Relaxed structures: Au(111) on N-ended Ta2N(0001) (ε-Fe2N structure)

The metal film is strained to fit the substrate, and the learned potential PET-MAD placed it. DFT then relaxed the substrate's upper half and the film's two nearest planes, with the rest of the film rigid.

The strained film alone (52 Au atoms), relaxed in r2SCAN+rVV10:
52
Lattice="10.5579 0 0 -5.2789 9.1434 0 0 0 28.6224" pbc="T T F"
Au 6.975 0.26 15.869
Au 9.81 0.922 15.884
Au 2.067 1.64 15.884
Au 4.897 2.366 15.879
Au 7.76 3.053 15.863
Au 0.036 3.758 15.884
Au 2.857 4.449 15.893
Au 5.751 5.165 15.87
Au -1.978 5.867 15.889
Au 0.873 6.579 15.88
Au 3.704 7.228 15.879
Au -4.006 7.957 15.884
Au -1.154 8.684 15.886
Au 5.302 0.698 18.226
Au 8.152 1.404 18.245
Au 0.436 2.098 18.242
Au 6.137 3.503 18.247
Au 4.104 5.607 18.246
Au 2.068 7.743 18.236
Au 4.906 8.418 18.233
Au -2.814 9.137 18.248
Au 3.284 2.803 18.256
Au -1.588 4.201 18.258
Au 1.251 4.925 18.264
Au -3.612 6.319 18.251
Au -0.772 7.027 18.255
Au 0.851 0.466 20.575
Au 3.694 1.17 20.575
Au 6.536 1.873 20.575
Au -1.179 2.576 20.575
Au 1.664 3.28 20.575
Au 4.506 3.983 20.575
Au 7.349 4.686 20.575
Au -0.367 5.389 20.575
Au 2.476 6.093 20.575
Au 5.318 6.796 20.575
Au -2.397 7.5 20.575
Au 0.445 8.203 20.575
Au 3.288 8.906 20.575
Au 6.942 0.232 22.942
Au 9.785 0.935 22.942
Au 2.07 1.638 22.942
Au 4.912 2.342 22.942
Au 7.755 3.045 22.942
Au 0.039 3.748 22.942
Au 2.882 4.452 22.942
Au 5.724 5.155 22.942
Au -1.991 5.858 22.942
Au 0.851 6.562 22.942
Au 3.694 7.265 22.942
Au -4.021 7.968 22.942
Au -1.179 8.672 22.942

The substrate's slab alone (24 N and 48 Ta atoms), relaxed in r2SCAN+rVV10:
72
Lattice="10.5579 0 0 -5.2789 9.1434 0 0 0 28.6224" pbc="T T F"
Ta 1.843 -0.001 5.504
Ta 7.122 -0.001 5.504
Ta -0.918 1.595 5.501
Ta 4.36 1.595 5.501
Ta 1.722 2.978 5.5
Ta 7.001 2.978 5.5
Ta -0.796 4.571 5.504
Ta 4.483 4.571 5.504
Ta -3.558 6.167 5.501
Ta 1.721 6.167 5.501
Ta -0.917 7.549 5.5
Ta 4.362 7.549 5.5
N 0.001 0 6.625
N 5.28 0 6.625
N -2.639 4.572 6.625
N 2.64 4.572 6.625
Ta 3.531 0 7.868
Ta 8.81 0 7.868
Ta 0.874 1.514 7.87
Ta 6.152 1.514 7.87
Ta -1.766 3.058 7.87
Ta 3.513 3.058 7.87
Ta 0.892 4.572 7.868
Ta 6.171 4.572 7.868
Ta -1.766 6.085 7.87
Ta 3.513 6.085 7.87
Ta -4.405 7.63 7.87
Ta 0.874 7.63 7.87
N 2.639 1.524 9.115
N 7.918 1.524 9.115
N 0 3.048 9.115
N 5.279 3.048 9.115
N 0 6.096 9.115
N 5.279 6.096 9.115
N -2.639 7.62 9.115
N 2.64 7.62 9.115
Ta 1.769 0 10.377
Ta 7.048 0 10.377
Ta -0.885 1.532 10.377
Ta 4.394 1.532 10.377
Ta 1.754 3.04 10.377
Ta 7.033 3.04 10.377
Ta -0.87 4.572 10.377
Ta 4.409 4.572 10.377
Ta -3.524 6.104 10.377
Ta 1.755 6.104 10.377
Ta -0.885 7.611 10.377
Ta 4.394 7.611 10.377
N 0 0 11.552
N 5.279 0 11.552
N -2.64 4.571 11.552
N 2.639 4.571 11.552
Ta 3.473 0 12.803
Ta 8.752 0 12.803
Ta 0.902 1.563 12.803
Ta 6.181 1.563 12.803
Ta -1.737 3.008 12.804
Ta 3.542 3.008 12.804
Ta 0.833 4.572 12.803
Ta 6.112 4.572 12.803
Ta -1.737 6.134 12.803
Ta 3.542 6.134 12.803
Ta -4.376 7.58 12.804
Ta 0.903 7.58 12.804
N 2.639 1.524 13.729
N 7.918 1.524 13.729
N 0 3.048 13.728
N 5.279 3.048 13.728
N -0.001 6.096 13.729
N 5.278 6.096 13.729
N -2.639 7.619 13.728
N 2.639 7.619 13.728

The strained film alone (52 Au atoms), relaxed in r2SCAN+rVV10:
52
Lattice="10.5579 0 0 -5.2789 9.1434 0 0 0 28.6224" pbc="T T F"
Au 10.023 0.663 16.065
Au 2.307 1.366 16.065
Au 5.15 2.069 16.065
Au 7.992 2.773 16.065
Au 0.277 3.476 16.065
Au 3.119 4.179 16.065
Au 5.962 4.883 16.065
Au -1.754 5.586 16.065
Au 1.089 6.289 16.065
Au 3.931 6.993 16.065
Au -3.784 7.696 16.065
Au -0.941 8.399 16.065
Au 1.901 9.103 16.065
Au 5.555 0.43 18.414
Au 8.398 1.133 18.414
Au 0.682 1.836 18.414
Au 3.525 2.54 18.414
Au 6.368 3.243 18.414
Au -1.348 3.946 18.414
Au 1.495 4.65 18.414
Au 4.337 5.353 18.414
Au -3.378 6.056 18.414
Au -0.536 6.76 18.414
Au 2.307 7.463 18.414
Au 5.149 8.166 18.414
Au -2.566 8.87 18.414
Au 1.091 0.199 20.726
Au 3.934 0.903 20.726
Au 6.776 1.606 20.726
Au -0.939 2.309 20.726
Au 1.903 3.013 20.726
Au 4.746 3.716 20.726
Au 7.588 4.419 20.726
Au -0.127 5.123 20.726
Au 2.716 5.826 20.726
Au 5.558 6.529 20.726
Au -2.157 7.233 20.726
Au 0.685 7.936 20.726
Au 3.528 8.639 20.726
Au 10.025 0.668 23.093
Au 2.31 1.372 23.093
Au 5.152 2.075 23.093
Au 7.995 2.778 23.093
Au 0.279 3.482 23.093
Au 3.122 4.185 23.093
Au 5.964 4.888 23.093
Au -1.751 5.592 23.093
Au 1.091 6.295 23.093
Au 3.934 6.998 23.093
Au -3.782 7.702 23.093
Au -0.939 8.405 23.093
Au 1.903 9.108 23.093
